Relaxed surfaces of ZnTi2Bi (I4/mmm)

Miller indices refer to the conventional cell with roughly a = 4.1 Å, c = 19.4 Å. A slab's termination, or an adsorbate's site, needn't be the most stable one. Unless it was free, the lattice is the bulk crystal's, which may come from another functional.

A (001) slab (2 Bi, 4 Ti and 2 Zn atoms), relaxed in r2SCAN:
8
Lattice="3.9269 0 0 0 3.9269 0 0 0 23.0997" pbc="T T F"
Bi 0 0 7.326
Ti 1.963 0 9.565
Ti 0 1.963 9.565
Zn 1.963 1.963 11.55
Zn 0 0 11.55
Ti 1.963 0 13.535
Ti 0 1.963 13.535
Bi 0 0 15.773

A (001) slab with H added as an adsorbate (8 Bi, 1 H, 16 Ti and 8 Zn atoms, net moment 1 μB), relaxed in r2SCAN with the first 20 atoms held:
33
Lattice="7.8537 0 0 0 7.8537 0 0 0 23.0997" pbc="T T F"
Bi 0 0 6.076
Bi 3.927 0 6.076
Bi 0 3.927 6.076
Bi 3.927 3.927 6.076
Ti 1.963 0 8.315
Ti 5.89 0 8.315
Ti 0 1.963 8.315
Ti 3.927 1.963 8.315
Ti 1.963 3.927 8.315
Ti 5.89 3.927 8.315
Ti 0 5.89 8.315
Ti 3.927 5.89 8.315
Zn 0 0 10.3
Zn 3.927 0 10.3
Zn 1.963 1.963 10.3
Zn 5.89 1.963 10.3
Zn 0 3.927 10.3
Zn 3.927 3.927 10.3
Zn 1.963 5.89 10.3
Zn 5.89 5.89 10.3
Ti 0.009 1.963 12.267
Ti 3.919 1.963 12.268
Ti 5.891 3.935 12.268
Ti 1.964 3.958 12.331
Ti 0.032 5.89 12.332
Ti 3.896 5.89 12.331
Ti 1.964 7.822 12.331
Ti 5.891 7.846 12.268
H 1.964 5.89 13.027
Bi 4.022 0.095 14.545
Bi 7.761 0.097 14.545
Bi 4.022 3.832 14.545
Bi 7.761 3.83 14.545

A (001) slab with OH added as an adsorbate (8 Bi, 1 H, 1 O, 16 Ti and 8 Zn atoms, net moment 0.5 μB), relaxed in r2SCAN with the first 20 atoms held:
34
Lattice="7.8537 0 0 0 7.8537 0 0 0 23.0997" pbc="T T F"
Bi 0 0 6.076
Bi 3.927 0 6.076
Bi 0 3.927 6.076
Bi 3.927 3.927 6.076
Ti 1.963 0 8.315
Ti 5.89 0 8.315
Ti 0 1.963 8.315
Ti 3.927 1.963 8.315
Ti 1.963 3.927 8.315
Ti 5.89 3.927 8.315
Ti 0 5.89 8.315
Ti 3.927 5.89 8.315
Zn 0 0 10.3
Zn 3.927 0 10.3
Zn 1.963 1.963 10.3
Zn 5.89 1.963 10.3
Zn 0 3.927 10.3
Zn 3.927 3.927 10.3
Zn 1.963 5.89 10.3
Zn 5.89 5.89 10.3
Ti 0.008 1.963 12.223
Ti 3.919 1.963 12.224
Ti 5.89 3.934 12.224
Ti 5.891 7.846 12.224
Ti 1.963 0.025 12.351
Ti 1.964 3.901 12.351
Ti 3.952 5.89 12.351
Ti 7.828 5.89 12.351
O 1.963 5.89 13.343
H 1.963 5.89 14.311
Bi 4.225 0.297 14.623
Bi 7.556 0.3 14.624
Bi 4.226 3.627 14.624
Bi 7.556 3.627 14.624

A (001) slab with OH added as an adsorbate (8 Bi, 1 H, 1 O, 16 Ti and 8 Zn atoms, net moment 0.7 μB), relaxed in r2SCAN with the first 20 atoms held:
34
Lattice="7.8537 0 0 0 7.8537 0 0 0 23.0997" pbc="T T F"
Bi 0 0 6.076
Bi 3.927 0 6.076
Bi 0 3.927 6.076
Bi 3.927 3.927 6.076
Ti 1.963 0 8.315
Ti 5.89 0 8.315
Ti 0 1.963 8.315
Ti 3.927 1.963 8.315
Ti 1.963 3.927 8.315
Ti 5.89 3.927 8.315
Ti 0 5.89 8.315
Ti 3.927 5.89 8.315
Zn 0 0 10.3
Zn 3.927 0 10.3
Zn 1.963 1.963 10.3
Zn 5.89 1.963 10.3
Zn 0 3.927 10.3
Zn 3.927 3.927 10.3
Zn 1.963 5.89 10.3
Zn 5.89 5.89 10.3
Ti 1.947 0.001 12.221
Ti 1.976 3.909 12.225
Ti 3.928 5.874 12.221
Ti 7.835 5.903 12.225
Ti 0.018 1.953 12.328
Ti 5.88 3.945 12.328
Ti 5.907 0.022 12.359
Ti 3.949 1.98 12.359
O 3.812 7.739 13.331
H 3.748 7.675 14.294
Bi 3.702 4.212 14.538
Bi 0.285 7.629 14.538
Bi 0.229 4.156 14.597
Bi 5.923 1.996 14.759

A (001) slab (8 Bi, 16 Ti and 8 Zn atoms), relaxed in r2SCAN with the first 20 atoms held:
32
Lattice="7.8537 0 0 0 7.8537 0 0 0 23.0997" pbc="T T F"
Bi 0 0 6.076
Bi 3.927 0 6.076
Bi 0 3.927 6.076
Bi 3.927 3.927 6.076
Ti 1.963 0 8.315
Ti 5.89 0 8.315
Ti 0 1.963 8.315
Ti 3.927 1.963 8.315
Ti 1.963 3.927 8.315
Ti 5.89 3.927 8.315
Ti 0 5.89 8.315
Ti 3.927 5.89 8.315
Zn 0 0 10.3
Zn 3.927 0 10.3
Zn 1.963 1.963 10.3
Zn 5.89 1.963 10.3
Zn 0 3.927 10.3
Zn 3.927 3.927 10.3
Zn 1.963 5.89 10.3
Zn 5.89 5.89 10.3
Ti 5.891 0 12.287
Ti 0 1.963 12.286
Ti 3.927 1.963 12.287
Ti 1.964 3.928 12.285
Ti 5.89 3.927 12.287
Ti 0.001 5.89 12.285
Ti 3.926 5.89 12.285
Ti 1.963 7.852 12.285
Bi 0.001 0.001 14.53
Bi 0.001 3.926 14.53
Bi 3.927 3.926 14.53
Bi 3.926 7.851 14.529
